Relaxed structures: Cs2LiRhCl6

One point defect at a time was put into Cs2LiRhCl6: Li-on-Cl antisite; O interstitial. The perfect cell has 30 atoms. Its lattice was held, and the atoms relaxed.

Cs2LiRhCl6 (P-3m1), relaxed in HSE06:
{"group": "P-3m1", "cell": {"a": 7.313, "c": 6.134}, "sites": [["Cl", "6i", 0.1498, 0.2996, 0.2739], ["Cs", "2d", "1/3", "2/3", 0.7351], ["Li", "1a", 0, 0, 0], ["Rh", "1b", 0, 0, 0.5]]}

Cs2LiRhCl6 (P-3m1), relaxed in PBEsol:
{"group": "P-3m1", "cell": {"a": 7.114, "c": 6.019}, "sites": [["Cl", "6i", 0.1539, 0.3077, 0.2725], ["Cs", "2d", "1/3", "2/3", 0.738], ["Li", "1a", 0, 0, 0], ["Rh", "1b", 0, 0, 0.5]]}

Cs2LiRhCl6 (P-3m1), relaxed in r2SCAN+D3(BJ):
{"group": "P-3m1", "cell": {"a": 7.132, "c": 5.983}, "sites": [["Cl", "6i", 0.1553, 0.3106, 0.7298], ["Cs", "2d", "1/3", "2/3", 0.2472], ["Li", "1a", 0, 0, 0], ["Rh", "1b", 0, 0, 0.5]]}

A neutral Li-on-Cl antisite in Cs2LiRhCl6 (P-3m1), 30-atom cell, relaxed in HSE06:
30
Lattice="7.3132 0 6.1338 -3.6566 6.3334 6.1338 -3.6566 -6.3334 6.1338" pbc="T T T"
Li -0.077 0.022 0.458
Rh 0.299 0.198 3.282
Li 2.778 0.571 3.643
Cl 0.245 -1.771 4.568
Cl -1.43 1.108 4.601
Li -0.153 -0.013 6.206
Cs 0.009 -3.958 7.113
Cl 5.35 -1.086 7.419
Cl -1.722 -0.901 7.81
Cl 1.603 -0.891 7.79
Cs -3.704 2.317 7.833
Cl 0.005 1.901 7.904
Cl -3.423 -4.262 8.005
Cs 3.894 2.049 7.952
Cl -1.676 5.598 8.042
Rh -0.048 -0.046 9.211
Cl 1.404 -5.499 10.318
Cs 3.81 -1.943 10.393
Cl -0.065 -2.016 10.506
Cl -1.711 0.859 10.614
Cl 3.51 4.416 10.596
Cs -3.769 -2.022 10.733
Cl 1.615 0.79 10.659
Cl -6.182 1.041 10.754
Cs 0.121 3.846 10.878
Li -0.047 -0.156 12.287
Cl -1.666 -1.148 13.823
Cl -0.249 1.848 13.935
Cl 1.558 -0.817 14.149
Rh -0.281 -0.034 15.339

A neutral Li-on-Cl antisite in Cs2LiRhCl6 (P-3m1), 30-atom cell, relaxed in PBEsol:
30
Lattice="7.1136 0 6.019 -3.5568 6.1606 6.019 -3.5568 -6.1606 6.019" pbc="T T T"
Li -0.092 -0.017 0.367
Rh 0.229 0.179 3.209
Li 2.673 0.69 3.649
Cl 0.166 -1.782 4.451
Cl -1.505 1.066 4.484
Li -0.133 0.003 6.057
Cs 0.033 -3.879 6.989
Cl 5.165 -1.079 7.328
Cl -1.72 -0.914 7.643
Cl 1.607 -0.886 7.612
Cl 0.002 1.891 7.717
Cs -3.616 2.22 7.676
Cl -3.368 -4.126 7.838
Cs 3.742 1.998 7.79
Cl -1.613 5.448 7.928
Rh -0.047 -0.049 9.019
Cl 1.455 -5.264 10.211
Cl -0.064 -2.018 10.304
Cs 3.667 -1.937 10.252
Cl 1.611 0.8 10.447
Cl -1.699 0.854 10.415
Cl -5.84 1.009 10.536
Cl 3.451 4.279 10.463
Cs -3.654 -1.996 10.55
Cs 0.09 3.79 10.641
Li -0.037 -0.14 12.055
Cl -1.676 -1.095 13.61
Cl -0.172 1.841 13.666
Cl 1.564 -0.865 13.85
Rh -0.218 -0.021 15.071

A neutral Li-on-Cl antisite in Cs2LiRhCl6 (P-3m1), 30-atom cell, relaxed in r2SCAN:
30
Lattice="7.2203 0 6.0569 -3.6102 6.253 6.0569 -3.6102 -6.253 6.0569" pbc="T T T"
Li -0.094 -0.009 0.379
Rh 0.242 0.197 3.235
Li 2.712 0.663 3.664
Cl 0.167 -1.799 4.481
Cl -1.528 1.087 4.527
Li -0.147 -0.005 6.085
Cs 0.03 -3.946 7.039
Cl 5.274 -1.08 7.394
Cl -1.729 -0.922 7.685
Cl 1.628 -0.9 7.655
Cs -3.665 2.244 7.669
Cl 0.013 1.913 7.755
Cs 3.791 2.029 7.804
Cl -3.427 -4.18 7.868
Cl -1.639 5.535 7.964
Rh -0.04 -0.045 9.073
Cl 1.46 -5.356 10.27
Cl -0.059 -2.031 10.379
Cs 3.714 -1.975 10.384
Cl 1.631 0.818 10.52
Cl -1.713 0.87 10.476
Cl 3.493 4.341 10.522
Cl -5.935 1.01 10.606
Cs -3.712 -2.024 10.655
Cs 0.077 3.85 10.74
Li -0.036 -0.136 12.127
Cl -1.693 -1.105 13.679
Cl -0.173 1.861 13.752
Cl 1.579 -0.877 13.926
Rh -0.221 -0.028 15.16

A neutral Li-on-Cl antisite in Cs2LiRhCl6 (P-3m1), 30-atom cell, relaxed in r2SCAN+D3(BJ):
30
Lattice="7.1315 0 5.9829 -3.5658 6.1761 5.9829 -3.5658 -6.1761 5.9829" pbc="T T T"
Li -0.098 -0.014 0.349
Rh 0.214 0.196 3.19
Li 2.666 0.696 3.643
Cl 0.137 -1.806 4.417
Cl -1.564 1.077 4.472
Li -0.146 -0.005 5.994
Cs 0.038 -3.913 6.968
Cl 5.201 -1.072 7.327
Cl 1.634 -0.9 7.543
Cs -3.615 2.204 7.539
Cl -1.729 -0.927 7.578
Cl 0.02 1.909 7.637
Cs 3.727 2.011 7.669
Cl -3.403 -4.104 7.752
Cl -1.612 5.462 7.864
Rh -0.037 -0.046 8.954
Cl 1.467 -5.263 10.186
Cl -0.059 -2.034 10.259
Cs 3.649 -1.975 10.323
Cl -1.71 0.869 10.349
Cl 1.632 0.825 10.394
Cl 3.464 4.266 10.413
Cl -5.791 0.992 10.476
Cs -3.664 -2.013 10.558
Cs 0.057 3.825 10.61
Li -0.032 -0.123 11.978
Cl -1.692 -1.084 13.517
Cl -0.145 1.863 13.583
Cl 1.586 -0.89 13.733
Rh -0.195 -0.027 14.981

A neutral O interstitial in Cs2LiRhCl6 (P-3m1), 30-atom cell, relaxed in HSE06:
31
Lattice="7.3132 0 6.1338 -3.6566 6.3334 6.1338 -3.6566 -6.3334 6.1338" pbc="T T T"
Rh -0.011 0.017 3.072
Cl -0.031 -1.873 4.467
Cl -1.649 0.971 4.467
Cl 1.618 0.973 4.47
Li -3.629 -6.299 6.125
Li -0.016 0.011 6.179
Cs -3.74 2.113 7.502
Cl 1.671 -0.926 7.748
Cl -3.662 -4.424 7.815
Cs -0.022 -4.221 7.809
Cl 5.667 -0.931 7.806
Cs 3.638 2.117 7.778
Cl -2.023 5.395 7.825
Cl -1.64 -1.012 7.882
Cl -0.076 1.839 7.95
Rh 0.048 -0.115 9.25
Cl -5.668 0.951 10.53
Cl 2.038 -5.367 10.576
Cs -3.589 -2.053 10.649
Cl 0.155 -2.063 10.562
Cs 3.693 -2.129 10.6
Cl 1.674 0.89 10.615
Cl -2.131 1.773 10.647
Cl 3.68 4.442 10.59
O -1.304 0.333 10.69
Cs 0.094 4.392 10.673
Li -0.063 -0.058 12.21
Cl -1.663 -0.978 13.939
Cl 1.63 -0.975 13.927
Cl -0.031 1.863 13.892
Rh -0.003 -0.011 15.307

A neutral O interstitial in Cs2LiRhCl6 (P-3m1), 30-atom cell, relaxed in PBEsol:
31
Lattice="7.1136 0 6.019 -3.5568 6.1606 6.019 -3.5568 -6.1606 6.019" pbc="T T T"
Rh 0 -0.001 3.017
Cl -0.039 -1.881 4.405
Cl -1.637 0.96 4.388
Cl 1.621 0.956 4.403
Li -0.014 0.018 6.074
Cs -3.635 2.04 7.344
Cs -0.019 -4.11 7.647
Cl 1.672 -0.94 7.602
Cl 5.483 -0.942 7.649
Cs 3.538 2.052 7.614
Cl -3.552 -4.271 7.667
Cl -1.642 -0.998 7.71
Cl -1.915 5.201 7.679
Cl -0.069 1.838 7.791
Rh 0.038 -0.109 9.071
Cl -5.462 0.95 10.328
Cl 1.955 -5.187 10.392
Cl 0.127 -2.05 10.381
Cs 3.579 -2.064 10.416
Cl 1.655 0.898 10.425
Cl -2.134 1.832 10.427
Cl 3.597 4.274 10.398
Cs -3.486 -1.998 10.469
O -1.323 0.334 10.479
Cs 0.12 4.268 10.519
Li -0.066 -0.051 11.983
Li -7.069 0.026 12.028
Cl 1.625 -0.975 13.649
Cl -0.038 1.861 13.62
Cl -1.664 -0.975 13.673
Rh 0 -0.01 15.018

A neutral O interstitial in Cs2LiRhCl6 (P-3m1), 30-atom cell, relaxed in r2SCAN:
31
Lattice="7.2203 0 6.0569 -3.6102 6.253 6.0569 -3.6102 -6.253 6.0569" pbc="T T T"
Rh -0.008 0.016 3.033
Cl -0.039 -1.886 4.43
Cl -1.661 0.985 4.42
Cl 1.634 0.981 4.431
Li -3.581 -6.222 6.045
Li -0.015 0.015 6.104
Cs -3.684 2.085 7.37
Cl 1.694 -0.956 7.629
Cs 3.59 2.084 7.608
Cl -3.613 -4.328 7.701
Cs -0.032 -4.17 7.673
Cl 5.562 -0.941 7.693
Cl -1.959 5.295 7.717
Cl -1.664 -1.008 7.761
Cl -0.064 1.854 7.83
Rh 0.051 -0.119 9.125
Cl 0.142 -2.078 10.448
Cl -5.563 0.964 10.407
Cl 1.978 -5.274 10.456
Cs 3.642 -2.095 10.543
Cl 1.685 0.901 10.488
Cl -2.144 1.781 10.504
Cl 3.64 4.347 10.464
Cs -3.545 -2.02 10.59
O -1.304 0.317 10.558
Cs 0.1 4.318 10.617
Li -0.043 -0.057 12.065
Cl -1.681 -0.981 13.743
Cl 1.648 -0.979 13.735
Cl -0.038 1.885 13.695
Rh -0.004 -0.007 15.11

A neutral O interstitial in Cs2LiRhCl6 (P-3m1), 30-atom cell, relaxed in r2SCAN+D3(BJ):
31
Lattice="7.1315 0 5.9829 -3.5658 6.1761 5.9829 -3.5658 -6.1761 5.9829" pbc="T T T"
Rh -0.008 0.019 2.994
Cl -0.046 -1.878 4.389
Cl -1.66 0.992 4.371
Cl 1.635 0.982 4.387
Li -3.535 -6.149 5.971
Li -0.017 0.02 6.03
Cs -3.636 2.058 7.263
Cl 1.697 -0.965 7.522
Cs 3.545 2.056 7.477
Cl -3.569 -4.25 7.594
Cs -0.038 -4.121 7.559
Cl 5.473 -0.941 7.591
Cl -1.914 5.212 7.617
Cl -1.669 -1.003 7.654
Cl -0.059 1.854 7.719
Rh 0.053 -0.122 9.007
Cl 1.935 -5.197 10.338
Cl 0.136 -2.076 10.329
Cl -5.475 0.965 10.289
Cl 3.6 4.269 10.342
O -1.3 0.314 10.436
Cl 1.686 0.902 10.361
Cl -2.134 1.778 10.372
Cs 3.596 -2.066 10.454
Cs -3.504 -1.999 10.501
Cs 0.105 4.257 10.519
Li -0.036 -0.057 11.922
Cl -0.04 1.887 13.517
Cl -1.681 -0.981 13.566
Cl 1.652 -0.979 13.558
Rh -0.003 -0.006 14.924
